Relaxed structures from a DFT study of acetylacetone (enol) adsorbed on bare TiN(111), ending in Ti

They can include metastable forms and reference structures, such as a clean host or a free molecule. Learned potentials proposed many of the starting structures, and made any amorphous part.

A slab (C5H8N36O14Ti48, net moment 7 μB), relaxed in r2SCAN+rVV10 with the first 48 atoms held:
111
Lattice="10.3475 0 0 -5.1737 8.9612 0 0 0 29" pbc="T T F"
O 1.725 0 5
O 6.898 0 5
O -0.862 1.494 5
O 4.311 1.494 5
O 1.725 2.987 5
O 6.898 2.987 5
O -0.862 4.481 5
O 4.311 4.481 5
O -3.449 5.974 5
O 1.725 5.974 5
O -0.862 7.468 5
O 4.311 7.468 5
Ti 3.449 0 5.95
Ti 8.623 0 5.95
Ti 0.862 1.494 5.95
Ti 6.036 1.494 5.95
Ti -1.725 2.987 5.95
Ti 3.449 2.987 5.95
Ti 0.862 4.481 5.95
Ti 6.036 4.481 5.95
Ti -1.725 5.974 5.95
Ti 3.449 5.974 5.95
Ti -4.311 7.468 5.95
Ti 0.862 7.468 5.95
N 0 0 7.17
N 5.174 0 7.17
N 2.587 1.494 7.17
N 7.761 1.494 7.17
N 0 2.987 7.17
N 5.174 2.987 7.17
N -2.587 4.481 7.17
N 2.587 4.481 7.17
N 0 5.974 7.17
N 5.174 5.974 7.17
N -2.587 7.468 7.17
N 2.587 7.468 7.17
Ti 1.725 0 8.389
Ti 6.898 0 8.389
Ti -0.862 1.494 8.389
Ti 4.311 1.494 8.389
Ti 1.725 2.987 8.389
Ti 6.898 2.987 8.389
Ti -0.862 4.481 8.389
Ti 4.311 4.481 8.389
Ti -3.449 5.974 8.389
Ti 1.725 5.974 8.389
Ti -0.862 7.468 8.389
Ti 4.311 7.468 8.389
N 3.449 0.002 9.625
N 8.627 0.005 9.623
N 0.865 1.494 9.627
N 6.038 1.498 9.627
N -1.725 2.991 9.626
N 3.454 2.986 9.626
N 0.862 4.48 9.623
N 6.039 4.484 9.633
N -1.727 5.975 9.629
N 3.456 5.976 9.624
N -4.309 7.469 9.632
N 0.863 7.472 9.623
Ti 5.163 0 10.871
Ti 2.594 1.489 10.872
Ti 7.772 1.498 10.868
Ti -0.012 2.988 10.87
Ti 5.175 2.994 10.865
Ti 2.586 4.479 10.854
Ti 7.758 4.474 10.879
Ti 0.001 5.974 10.853
Ti 5.175 5.975 10.876
Ti -2.581 7.479 10.87
Ti 2.591 7.471 10.854
Ti 5.172 8.957 10.861
N 1.728 0.002 12.085
N 6.901 0.004 12.064
N -0.864 1.501 12.077
N 4.309 1.49 12.075
N 1.727 2.988 12.064
N 6.903 2.987 12.092
N -0.85 4.468 12.075
N 4.31 4.481 12.081
N 1.731 5.977 12.053
N 6.885 5.98 12.124
N -0.853 7.485 12.079
N 4.312 7.473 12.076
Ti 8.627 0.018 13.189
Ti 0.855 1.517 13.187
Ti 6.026 1.483 13.183
Ti 3.452 2.98 13.192
Ti 0.897 4.49 13.182
Ti -1.692 5.974 13.201
Ti 3.445 5.985 13.19
Ti 0.897 7.47 13.181
Ti -1.741 3.026 13.27
Ti 6.039 4.461 13.301
Ti -4.315 7.509 13.261
Ti -1.749 8.933 13.276
C -2.585 4.691 15.012
C -2.531 7.257 15.01
H 3.261 0.472 15.238
H 8.351 2.5 15.205
O 6.35 4.727 15.163
C -1.888 5.964 15.299
O -3.994 7.263 15.277
H 6.129 6.303 15.472
C -1.977 3.507 15.731
C -1.91 8.42 15.747
H -0.949 3.692 16.043
H -1.105 5.95 16.049
H -0.883 8.207 16.041
H 7.755 3.279 16.604
H -2.508 8.639 16.635

A slab (C5H8N36O14Ti48, net moment 4.6 μB), relaxed in r2SCAN+rVV10 with the first 48 atoms held:
111
Lattice="10.3475 0 0 -5.1737 8.9612 0 0 0 29" pbc="T T F"
O 1.725 0 5
O 6.898 0 5
O -0.862 1.494 5
O 4.311 1.494 5
O 1.725 2.987 5
O 6.898 2.987 5
O -0.862 4.481 5
O 4.311 4.481 5
O -3.449 5.974 5
O 1.725 5.974 5
O -0.862 7.468 5
O 4.311 7.468 5
Ti 3.449 0 5.95
Ti 8.623 0 5.95
Ti 0.862 1.494 5.95
Ti 6.036 1.494 5.95
Ti -1.725 2.987 5.95
Ti 3.449 2.987 5.95
Ti 0.862 4.481 5.95
Ti 6.036 4.481 5.95
Ti -1.725 5.974 5.95
Ti 3.449 5.974 5.95
Ti -4.311 7.468 5.95
Ti 0.862 7.468 5.95
N 0 0 7.17
N 5.174 0 7.17
N 2.587 1.494 7.17
N 7.761 1.494 7.17
N 0 2.987 7.17
N 5.174 2.987 7.17
N -2.587 4.481 7.17
N 2.587 4.481 7.17
N 0 5.974 7.17
N 5.174 5.974 7.17
N -2.587 7.468 7.17
N 2.587 7.468 7.17
Ti 1.725 0 8.389
Ti 6.898 0 8.389
Ti -0.862 1.494 8.389
Ti 4.311 1.494 8.389
Ti 1.725 2.987 8.389
Ti 6.898 2.987 8.389
Ti -0.862 4.481 8.389
Ti 4.311 4.481 8.389
Ti -3.449 5.974 8.389
Ti 1.725 5.974 8.389
Ti -0.862 7.468 8.389
Ti 4.311 7.468 8.389
N 3.447 -0.001 9.624
N 8.621 0 9.624
N 0.864 1.501 9.62
N 6.038 1.495 9.628
N -1.726 2.997 9.626
N 3.457 2.991 9.629
N 0.864 4.491 9.627
N 6.042 4.476 9.634
N -1.726 5.975 9.632
N 3.455 5.973 9.627
N 0.856 7.47 9.627
N 6.037 7.463 9.628
Ti 2.587 1.5 10.848
Ti 2.577 7.439 10.845
Ti 5.173 8.956 10.845
Ti 5.161 0.006 10.856
Ti 7.761 1.514 10.851
Ti -0.016 2.993 10.87
Ti 5.179 2.97 10.883
Ti -2.574 4.482 10.88
Ti 2.601 4.479 10.867
Ti -0.006 5.99 10.874
Ti 5.17 5.966 10.886
Ti -2.596 7.464 10.872
N 6.921 0.008 12.046
N 1.735 0.004 12.062
N -0.844 1.524 12.052
N 4.3 1.5 12.082
N 1.733 3.007 12.068
N 6.905 2.981 12.107
N -0.876 4.477 12.11
N 4.315 4.484 12.097
N 1.707 5.986 12.094
N 6.899 5.971 12.099
N 4.326 7.431 12.094
N -0.881 7.464 12.076
Ti 8.708 0.024 13.135
Ti 0.901 1.53 13.144
Ti 3.46 0.006 13.182
Ti 3.473 3.002 13.203
Ti 0.85 4.483 13.181
Ti 6.031 4.478 13.206
Ti -1.726 5.985 13.215
Ti -4.281 7.502 13.243
Ti 0.865 7.551 13.243
Ti 6.053 1.422 13.281
Ti 8.6 2.925 13.264
Ti 3.412 6.02 13.278
O 7.746 1.215 14.499
C 2.387 7.671 14.799
O 4.748 8.19 14.847
C 6.899 0.106 14.955
H 1.635 6.953 15.206
C 3.731 7.123 15.184
H 4.931 8.798 15.586
C 6.334 0.427 16.316
H 5.795 1.379 16.3
C 3.978 6.623 16.573
H 0.458 8.608 16.613
H 4.97 6.174 16.654
H 3.244 5.85 16.809
H 7.128 0.497 17.07
H 3.878 7.42 17.326

A slab (C5H8N36O14Ti48, net moment 5.3 μB), relaxed in r2SCAN+rVV10 with the first 48 atoms held:
111
Lattice="10.3475 0 0 -5.1737 8.9612 0 0 0 29" pbc="T T F"
O 1.725 0 5
O 6.898 0 5
O -0.862 1.494 5
O 4.311 1.494 5
O 1.725 2.987 5
O 6.898 2.987 5
O -0.862 4.481 5
O 4.311 4.481 5
O -3.449 5.974 5
O 1.725 5.974 5
O -0.862 7.468 5
O 4.311 7.468 5
Ti 3.449 0 5.95
Ti 8.623 0 5.95
Ti 0.862 1.494 5.95
Ti 6.036 1.494 5.95
Ti -1.725 2.987 5.95
Ti 3.449 2.987 5.95
Ti 0.862 4.481 5.95
Ti 6.036 4.481 5.95
Ti -1.725 5.974 5.95
Ti 3.449 5.974 5.95
Ti -4.311 7.468 5.95
Ti 0.862 7.468 5.95
N 0 0 7.17
N 5.174 0 7.17
N 2.587 1.494 7.17
N 7.761 1.494 7.17
N 0 2.987 7.17
N 5.174 2.987 7.17
N -2.587 4.481 7.17
N 2.587 4.481 7.17
N 0 5.974 7.17
N 5.174 5.974 7.17
N -2.587 7.468 7.17
N 2.587 7.468 7.17
Ti 1.725 0 8.389
Ti 6.898 0 8.389
Ti -0.862 1.494 8.389
Ti 4.311 1.494 8.389
Ti 1.725 2.987 8.389
Ti 6.898 2.987 8.389
Ti -0.862 4.481 8.389
Ti 4.311 4.481 8.389
Ti -3.449 5.974 8.389
Ti 1.725 5.974 8.389
Ti -0.862 7.468 8.389
Ti 4.311 7.468 8.389
N 3.449 0 9.63
N 8.624 0 9.623
N 0.865 1.497 9.624
N 6.036 1.496 9.629
N -1.72 2.989 9.626
N 3.454 2.992 9.626
N 0.864 4.487 9.628
N 6.039 4.483 9.628
N -1.727 5.977 9.632
N 3.448 5.975 9.624
N -4.31 7.466 9.626
N 0.859 7.472 9.625
Ti 0.008 0.007 10.854
Ti 2.592 1.503 10.858
Ti 7.769 1.492 10.861
Ti 0.006 2.988 10.867
Ti 5.178 3 10.871
Ti 2.593 4.483 10.868
Ti 7.766 4.47 10.868
Ti -0.009 5.983 10.869
Ti 5.168 5.965 10.87
Ti -2.594 7.478 10.871
Ti 2.573 7.468 10.853
Ti 0.003 8.952 10.88
N 4.309 7.486 12.041
N 1.727 0.003 12.08
N 6.896 0 12.098
N -0.849 1.504 12.065
N 4.311 1.494 12.075
N 1.72 2.982 12.079
N 6.902 2.999 12.089
N -0.863 4.487 12.087
N 4.327 4.474 12.106
N -3.434 5.969 12.063
N 1.712 5.983 12.087
N -0.87 7.466 12.087
Ti 3.458 0 13.199
Ti 0.86 1.463 13.19
Ti 6.033 1.524 13.191
Ti -1.714 2.981 13.203
Ti 3.432 2.989 13.18
Ti 0.859 4.477 13.197
Ti -1.709 5.994 13.222
Ti 3.457 6.018 13.235
Ti 3.426 8.958 13.197
Ti 6.059 4.523 13.276
Ti 6.001 7.408 13.257
Ti 0.886 7.465 13.262
O 2.625 7.573 14.51
C 4.814 6.875 14.958
H 5.092 8.003 14.979
C 5.992 6.031 15.223
O 5.639 4.612 15.315
C 3.415 6.628 15.263
H 4.68 4.516 15.472
H -2.54 5.718 16.344
H -3.101 7.394 16.301
C -3.428 6.355 16.366
H 1.809 5.917 16.481
C 2.834 6.275 16.591
H 3.418 5.485 17.068
H 6.413 6.207 17.329
H 2.837 7.144 17.262

A slab (C5H8N36O14Ti48, net moment 3.9 μB), relaxed in r2SCAN+rVV10 with the first 48 atoms held:
111
Lattice="10.3475 0 0 -5.1737 8.9612 0 0 0 29" pbc="T T F"
O 1.725 0 5
O 6.898 0 5
O -0.862 1.494 5
O 4.311 1.494 5
O 1.725 2.987 5
O 6.898 2.987 5
O -0.862 4.481 5
O 4.311 4.481 5
O -3.449 5.974 5
O 1.725 5.974 5
O -0.862 7.468 5
O 4.311 7.468 5
Ti 3.449 0 5.95
Ti 8.623 0 5.95
Ti 0.862 1.494 5.95
Ti 6.036 1.494 5.95
Ti -1.725 2.987 5.95
Ti 3.449 2.987 5.95
Ti 0.862 4.481 5.95
Ti 6.036 4.481 5.95
Ti -1.725 5.974 5.95
Ti 3.449 5.974 5.95
Ti -4.311 7.468 5.95
Ti 0.862 7.468 5.95
N 0 0 7.17
N 5.174 0 7.17
N 2.587 1.494 7.17
N 7.761 1.494 7.17
N 0 2.987 7.17
N 5.174 2.987 7.17
N -2.587 4.481 7.17
N 2.587 4.481 7.17
N 0 5.974 7.17
N 5.174 5.974 7.17
N -2.587 7.468 7.17
N 2.587 7.468 7.17
Ti 1.725 0 8.389
Ti 6.898 0 8.389
Ti -0.862 1.494 8.389
Ti 4.311 1.494 8.389
Ti 1.725 2.987 8.389
Ti 6.898 2.987 8.389
Ti -0.862 4.481 8.389
Ti 4.311 4.481 8.389
Ti -3.449 5.974 8.389
Ti 1.725 5.974 8.389
Ti -0.862 7.468 8.389
Ti 4.311 7.468 8.389
N 3.452 0.001 9.624
N 8.621 0.002 9.623
N 0.862 1.497 9.623
N 6.034 1.498 9.627
N -1.723 2.986 9.624
N 3.451 2.992 9.622
N 0.865 4.481 9.627
N 6.037 4.484 9.626
N -1.724 5.972 9.619
N 3.449 5.977 9.626
N -4.313 7.469 9.623
N 0.86 7.468 9.626
Ti 2.601 1.512 10.843
Ti -2.574 7.444 10.846
Ti 5.163 0.002 10.874
Ti 10.329 0.004 10.854
Ti 7.761 1.491 10.863
Ti 0.005 2.982 10.871
Ti 5.166 2.994 10.873
Ti -2.584 4.48 10.866
Ti 2.587 4.482 10.873
Ti -0.01 5.97 10.857
Ti 5.176 5.982 10.867
Ti 2.58 7.472 10.868
N 1.757 0.006 12.04
N 6.91 0.012 12.074
N 4.312 1.514 12.097
N 9.466 1.499 12.086
N 1.736 2.987 12.087
N 6.894 2.988 12.078
N -0.864 4.481 12.076
N 4.311 4.485 12.08
N 1.724 5.976 12.076
N 6.89 5.966 12.087
N -0.858 7.457 12.096
N 4.296 7.463 12.078
Ti 3.429 0.006 13.238
Ti 0.86 1.478 13.225
Ti 6.061 1.482 13.196
Ti -1.731 3.013 13.198
Ti 3.428 2.956 13.242
Ti 0.838 4.522 13.199
Ti 6.022 4.465 13.198
Ti -1.735 6.011 13.232
Ti 3.452 5.957 13.205
Ti -4.299 7.501 13.223
Ti 0.889 7.474 13.19
Ti 3.465 8.956 13.201
H 0.014 5.992 14.195
O 2.645 1.431 14.477
O -2.527 7.549 14.477
C 0.776 0.006 15.107
C 1.419 1.342 15.214
C -3.752 7.63 15.213
H 10.212 0.003 15.713
H 1.755 3.163 16.28
H 6.94 5.81 16.276
C 1.398 2.147 16.469
C -3.773 6.823 16.467
H 0.377 2.211 16.848
H 5.553 6.751 16.841
H 2.028 1.696 17.247
H -3.149 7.277 17.247

A slab (C5H8N36O14Ti48), relaxed in rev-vdW-DF2 with the first 48 atoms held:
111
Lattice="10.362 0 0 -5.181 8.9737 0 0 0 29.0406" pbc="T T F"
O 1.727 0 5.007
O 6.908 0 5.007
O -0.863 1.496 5.007
O 4.317 1.496 5.007
O 1.727 2.991 5.007
O 6.908 2.991 5.007
O -0.863 4.487 5.007
O 4.317 4.487 5.007
O -3.454 5.982 5.007
O 1.727 5.982 5.007
O -0.863 7.479 5.007
O 4.317 7.479 5.007
Ti 3.454 0 5.958
Ti 8.635 0 5.958
Ti 0.863 1.496 5.958
Ti 6.045 1.496 5.958
Ti -1.727 2.991 5.958
Ti 3.454 2.991 5.958
Ti 0.863 4.487 5.958
Ti 6.045 4.487 5.958
Ti -1.727 5.982 5.958
Ti 3.454 5.982 5.958
Ti -4.317 7.479 5.958
Ti 0.863 7.479 5.958
N 0 0 7.18
N 5.181 0 7.18
N 2.591 1.496 7.18
N 7.772 1.496 7.18
N 0 2.991 7.18
N 5.181 2.991 7.18
N -2.591 4.487 7.18
N 2.591 4.487 7.18
N 0 5.982 7.18
N 5.181 5.982 7.18
N -2.591 7.479 7.18
N 2.591 7.479 7.18
Ti 1.727 0 8.401
Ti 6.908 0 8.401
Ti -0.863 1.496 8.401
Ti 4.317 1.496 8.401
Ti 1.727 2.991 8.401
Ti 6.908 2.991 8.401
Ti -0.863 4.487 8.401
Ti 4.317 4.487 8.401
Ti -3.454 5.982 8.401
Ti 1.727 5.982 8.401
Ti -0.863 7.479 8.401
Ti 4.317 7.479 8.401
N 3.45 -0.001 9.638
N 8.636 0.002 9.633
N 0.866 1.504 9.637
N 6.043 1.499 9.64
N -1.725 3.004 9.637
N 3.459 2.996 9.643
N 0.867 4.498 9.643
N 6.051 4.481 9.643
N -1.727 5.987 9.646
N 3.46 5.978 9.639
N -4.314 7.474 9.641
N 0.856 7.48 9.639
Ti 2.581 7.451 10.85
Ti 5.169 0.001 10.877
Ti 2.587 1.503 10.871
Ti 7.775 1.519 10.856
Ti -0.01 3.002 10.884
Ti 5.179 2.976 10.89
Ti -2.577 4.489 10.891
Ti 2.606 4.489 10.893
Ti -0.005 6 10.892
Ti 5.182 5.97 10.889
Ti -2.602 7.477 10.893
Ti -5.172 8.97 10.855
N 6.907 0.01 12.047
N -0.838 1.529 12.082
N 4.305 1.5 12.117
N 1.735 3.011 12.106
N 6.909 2.99 12.118
N -0.873 4.484 12.14
N 4.319 4.494 12.135
N -3.448 5.972 12.116
N 1.717 5.992 12.118
N -0.873 7.478 12.121
N 4.34 7.457 12.078
N -3.453 8.971 12.111
Ti 8.652 0.024 13.097
Ti 3.465 0.005 13.195
Ti 0.9 1.532 13.164
Ti 3.472 3.001 13.219
Ti 0.854 4.493 13.202
Ti 6.041 4.492 13.2
Ti -1.724 5.988 13.224
Ti 6.072 1.439 13.282
Ti 8.595 2.932 13.274
Ti 3.449 6.071 13.275
Ti 6.047 7.472 13.255
Ti 0.902 7.553 13.258
O 7.772 1.27 14.514
C 2.523 7.738 14.805
O 4.869 8.51 14.786
C 6.973 0.13 14.982
C 3.942 7.319 15.119
H 1.846 6.972 15.263
H 10.192 0.128 15.563
C 6.422 0.417 16.361
H 5.837 1.35 16.364
H 5.332 6.481 16.546
C 4.289 6.829 16.497
H 3.643 5.972 16.743
H 0.574 8.572 16.668
H 7.233 0.514 17.107
H 4.126 7.607 17.271

A slab (C5H8N36O14Ti48), relaxed in vdW-DF2 with the first 48 atoms held:
111
Lattice="10.6041 0 0 -5.3021 9.1834 0 0 0 29.7192" pbc="T T F"
O 1.768 0 5.124
O 7.069 0 5.124
O -0.883 1.531 5.124
O 4.418 1.531 5.124
O 1.768 3.061 5.124
O 7.069 3.061 5.124
O -0.883 4.592 5.124
O 4.418 4.592 5.124
O -3.535 6.122 5.124
O 1.768 6.122 5.124
O -0.883 7.653 5.124
O 4.418 7.653 5.124
Ti 3.534 0 6.098
Ti 8.837 0 6.098
Ti 0.883 1.531 6.098
Ti 6.186 1.531 6.098
Ti -1.768 3.061 6.098
Ti 3.534 3.061 6.098
Ti 0.883 4.592 6.098
Ti 6.186 4.592 6.098
Ti -1.768 6.122 6.098
Ti 3.534 6.122 6.098
Ti -4.418 7.653 6.098
Ti 0.883 7.653 6.098
N 0 0 7.348
N 5.302 0 7.348
N 2.651 1.531 7.348
N 7.953 1.531 7.348
N 0 3.061 7.348
N 5.302 3.061 7.348
N -2.651 4.592 7.348
N 2.651 4.592 7.348
N 0 6.122 7.348
N 5.302 6.122 7.348
N -2.651 7.653 7.348
N 2.651 7.653 7.348
Ti 1.768 0 8.597
Ti 7.069 0 8.597
Ti -0.883 1.531 8.597
Ti 4.418 1.531 8.597
Ti 1.768 3.061 8.597
Ti 7.069 3.061 8.597
Ti -0.883 4.592 8.597
Ti 4.418 4.592 8.597
Ti -3.535 6.122 8.597
Ti 1.768 6.122 8.597
Ti -0.883 7.653 8.597
Ti 4.418 7.653 8.597
N 3.534 0 9.856
N 8.836 -0.001 9.857
N 0.885 1.536 9.856
N 6.188 1.533 9.863
N -1.769 3.071 9.859
N 3.541 3.066 9.863
N 0.885 4.6 9.863
N 6.191 4.587 9.866
N -1.768 6.125 9.865
N 3.539 6.118 9.865
N 6.186 7.648 9.863
N 0.877 7.654 9.863
Ti 5.296 0.004 11.123
Ti 2.65 1.536 11.114
Ti 7.957 1.555 11.118
Ti 5.305 3.041 11.14
Ti -0.021 3.063 11.132
Ti -2.636 4.598 11.14
Ti 2.667 4.587 11.14
Ti -0.004 6.142 11.142
Ti 2.636 7.615 11.111
Ti -2.662 7.652 11.134
Ti -5.298 9.177 11.107
Ti 5.295 6.112 11.154
N 7.077 0.008 12.337
N 1.767 0 12.383
N 4.406 1.535 12.389
N -0.857 1.559 12.376
N 1.776 3.083 12.378
N 7.074 3.058 12.404
N -0.895 4.59 12.417
N 4.422 4.595 12.415
N 1.753 6.134 12.405
N 7.073 6.112 12.394
N 4.435 7.613 12.393
N -0.903 7.652 12.384
Ti 8.879 0.021 13.404
Ti 3.538 0.006 13.492
Ti 0.943 1.593 13.459
Ti 3.563 3.069 13.524
Ti 0.869 4.598 13.499
Ti 6.188 4.582 13.507
Ti -1.77 6.13 13.525
Ti 6.195 1.464 13.616
Ti 8.803 3.015 13.595
Ti 3.506 6.171 13.619
Ti -4.37 7.655 13.558
Ti 0.884 7.74 13.578
O 7.96 1.267 14.824
O 4.88 8.469 15.139
C 2.43 7.934 15.189
C 7.088 0.162 15.357
C 3.788 7.358 15.547
H 1.694 7.229 15.632
H 5.089 9.066 15.889
H 6.062 1.486 16.747
C 6.589 0.528 16.751
C 4.087 6.951 16.973
H 5.075 6.494 17.056
H 0.59 8.946 17.101
H 3.349 6.206 17.286
H 7.42 0.598 17.465
H 4.021 7.797 17.675

A slab (C5H8N36O14Ti48), relaxed in rev-vdW-DF2 with the first 48 atoms held:
111
Lattice="10.362 0 0 -5.181 8.9737 0 0 0 29.0406" pbc="T T F"
O 1.727 0 5.007
O 6.908 0 5.007
O -0.863 1.496 5.007
O 4.317 1.496 5.007
O 1.727 2.991 5.007
O 6.908 2.991 5.007
O -0.863 4.487 5.007
O 4.317 4.487 5.007
O -3.454 5.982 5.007
O 1.727 5.982 5.007
O -0.863 7.479 5.007
O 4.317 7.479 5.007
Ti 3.454 0 5.958
Ti 8.635 0 5.958
Ti 0.863 1.496 5.958
Ti 6.045 1.496 5.958
Ti -1.727 2.991 5.958
Ti 3.454 2.991 5.958
Ti 0.863 4.487 5.958
Ti 6.045 4.487 5.958
Ti -1.727 5.982 5.958
Ti 3.454 5.982 5.958
Ti -4.317 7.479 5.958
Ti 0.863 7.479 5.958
N 0 0 7.18
N 5.181 0 7.18
N 2.591 1.496 7.18
N 7.772 1.496 7.18
N 0 2.991 7.18
N 5.181 2.991 7.18
N -2.591 4.487 7.18
N 2.591 4.487 7.18
N 0 5.982 7.18
N 5.181 5.982 7.18
N -2.591 7.479 7.18
N 2.591 7.479 7.18
Ti 1.727 0 8.401
Ti 6.908 0 8.401
Ti -0.863 1.496 8.401
Ti 4.317 1.496 8.401
Ti 1.727 2.991 8.401
Ti 6.908 2.991 8.401
Ti -0.863 4.487 8.401
Ti 4.317 4.487 8.401
Ti -3.454 5.982 8.401
Ti 1.727 5.982 8.401
Ti -0.863 7.479 8.401
Ti 4.317 7.479 8.401
N 3.459 0.001 9.637
N 8.632 0.002 9.637
N 0.862 1.5 9.635
N 6.041 1.5 9.641
N -1.725 2.991 9.637
N 3.457 2.997 9.636
N 0.867 4.487 9.639
N 6.045 4.491 9.64
N -1.725 5.98 9.633
N 3.452 5.987 9.639
N 0.861 7.479 9.641
N 6.043 7.479 9.634
Ti 5.172 0.003 10.891
Ti 10.346 0.002 10.868
Ti 2.607 1.514 10.851
Ti 7.767 1.495 10.876
Ti 0.005 2.988 10.881
Ti 5.176 3.001 10.889
Ti -2.587 4.486 10.879
Ti 2.593 4.489 10.887
Ti -0.006 5.975 10.873
Ti 5.181 5.992 10.878
Ti -2.58 7.454 10.855
Ti 2.582 7.484 10.88
N 1.753 0.008 12.045
N 6.919 0.012 12.106
N 4.324 1.512 12.124
N 9.48 1.505 12.111
N 1.735 2.995 12.104
N 6.904 2.994 12.107
N -0.87 4.486 12.107
N 4.316 4.491 12.112
N 1.73 5.984 12.103
N 6.898 5.969 12.105
N -0.857 7.472 12.116
N 4.301 7.475 12.112
Ti 3.397 0.005 13.249
Ti 8.659 0.002 13.21
Ti 0.872 1.479 13.227
Ti 6.074 1.486 13.21
Ti -1.738 3.012 13.204
Ti 0.834 4.532 13.208
Ti 6.033 4.472 13.206
Ti -1.735 6.031 13.247
Ti 3.454 5.965 13.21
Ti -4.295 7.514 13.22
Ti 0.885 7.477 13.208
Ti 3.423 2.951 13.251
H 0.019 5.998 14.229
O 2.634 1.438 14.517
O -2.547 7.553 14.515
C 0.749 0.003 15.109
C 1.407 1.336 15.249
C -3.776 7.638 15.243
H 10.18 0.002 15.701
H 1.721 3.167 16.326
H 6.923 5.817 16.328
C 1.363 2.141 16.508
C -3.809 6.839 16.506
H 0.33 2.198 16.878
H 5.521 6.77 16.878
H 1.992 1.687 17.298
H -3.186 7.305 17.293

A slab (C5H8N36O14Ti48), relaxed in vdW-DF2 with the first 48 atoms held:
111
Lattice="10.6041 0 0 -5.3021 9.1834 0 0 0 29.7192" pbc="T T F"
O 1.768 0 5.124
O 7.069 0 5.124
O -0.883 1.531 5.124
O 4.418 1.531 5.124
O 1.768 3.061 5.124
O 7.069 3.061 5.124
O -0.883 4.592 5.124
O 4.418 4.592 5.124
O -3.535 6.122 5.124
O 1.768 6.122 5.124
O -0.883 7.653 5.124
O 4.418 7.653 5.124
Ti 3.534 0 6.098
Ti 8.837 0 6.098
Ti 0.883 1.531 6.098
Ti 6.186 1.531 6.098
Ti -1.768 3.061 6.098
Ti 3.534 3.061 6.098
Ti 0.883 4.592 6.098
Ti 6.186 4.592 6.098
Ti -1.768 6.122 6.098
Ti 3.534 6.122 6.098
Ti -4.418 7.653 6.098
Ti 0.883 7.653 6.098
N 0 0 7.348
N 5.302 0 7.348
N 2.651 1.531 7.348
N 7.953 1.531 7.348
N 0 3.061 7.348
N 5.302 3.061 7.348
N -2.651 4.592 7.348
N 2.651 4.592 7.348
N 0 6.122 7.348
N 5.302 6.122 7.348
N -2.651 7.653 7.348
N 2.651 7.653 7.348
Ti 1.768 0 8.597
Ti 7.069 0 8.597
Ti -0.883 1.531 8.597
Ti 4.418 1.531 8.597
Ti 1.768 3.061 8.597
Ti 7.069 3.061 8.597
Ti -0.883 4.592 8.597
Ti 4.418 4.592 8.597
Ti -3.535 6.122 8.597
Ti 1.768 6.122 8.597
Ti -0.883 7.653 8.597
Ti 4.418 7.653 8.597
N 3.535 0.001 9.861
N 8.837 0.002 9.858
N 0.882 1.532 9.86
N 6.182 1.534 9.86
N -1.765 3.061 9.858
N 3.535 3.063 9.859
N 0.886 4.59 9.86
N 6.186 4.596 9.86
N -1.768 6.122 9.857
N 3.535 6.125 9.86
N -4.419 7.655 9.859
N 0.882 7.652 9.86
Ti 5.294 0.002 11.132
Ti 10.59 0.001 11.124
Ti 2.662 1.546 11.113
Ti 7.95 1.53 11.12
Ti 0.004 3.055 11.134
Ti 5.293 3.066 11.136
Ti -2.647 4.591 11.124
Ti 2.652 4.593 11.134
Ti -0.01 6.118 11.121
Ti 5.305 6.135 11.132
Ti -2.644 7.631 11.116
Ti 2.643 7.655 11.125
N 1.791 0.006 12.35
N 7.077 0.011 12.372
N 9.704 1.534 12.397
N 4.424 1.552 12.405
N 1.777 3.059 12.394
N 7.065 3.063 12.381
N -0.889 4.587 12.383
N 4.419 4.598 12.384
N 1.771 6.122 12.379
N 7.059 6.115 12.398
N -0.879 7.641 12.396
N 4.405 7.652 12.398
Ti 8.835 0 13.502
Ti 6.219 1.516 13.51
Ti 8.824 3.08 13.505
Ti 0.857 4.636 13.508
Ti 6.172 4.568 13.504
Ti 3.539 6.101 13.511
Ti 0.91 7.655 13.51
Ti 3.524 0.005 13.554
Ti 0.882 1.525 13.573
Ti 3.513 3.039 13.567
Ti -1.772 6.148 13.559
Ti -4.405 7.68 13.57
H 0.029 6.137 14.514
O 2.744 1.472 14.827
O -2.559 7.733 14.825
C 0.902 0.007 15.582
C 1.518 1.353 15.608
C -3.784 7.842 15.606
H 0 0.006 16.194
H 1.802 3.238 16.624
H 7.122 5.963 16.626
C 1.495 2.213 16.85
C -3.796 6.986 16.85
H 0.484 2.243 17.261
H 5.798 6.948 17.265
H 2.168 1.811 17.621
H -3.125 7.396 17.618
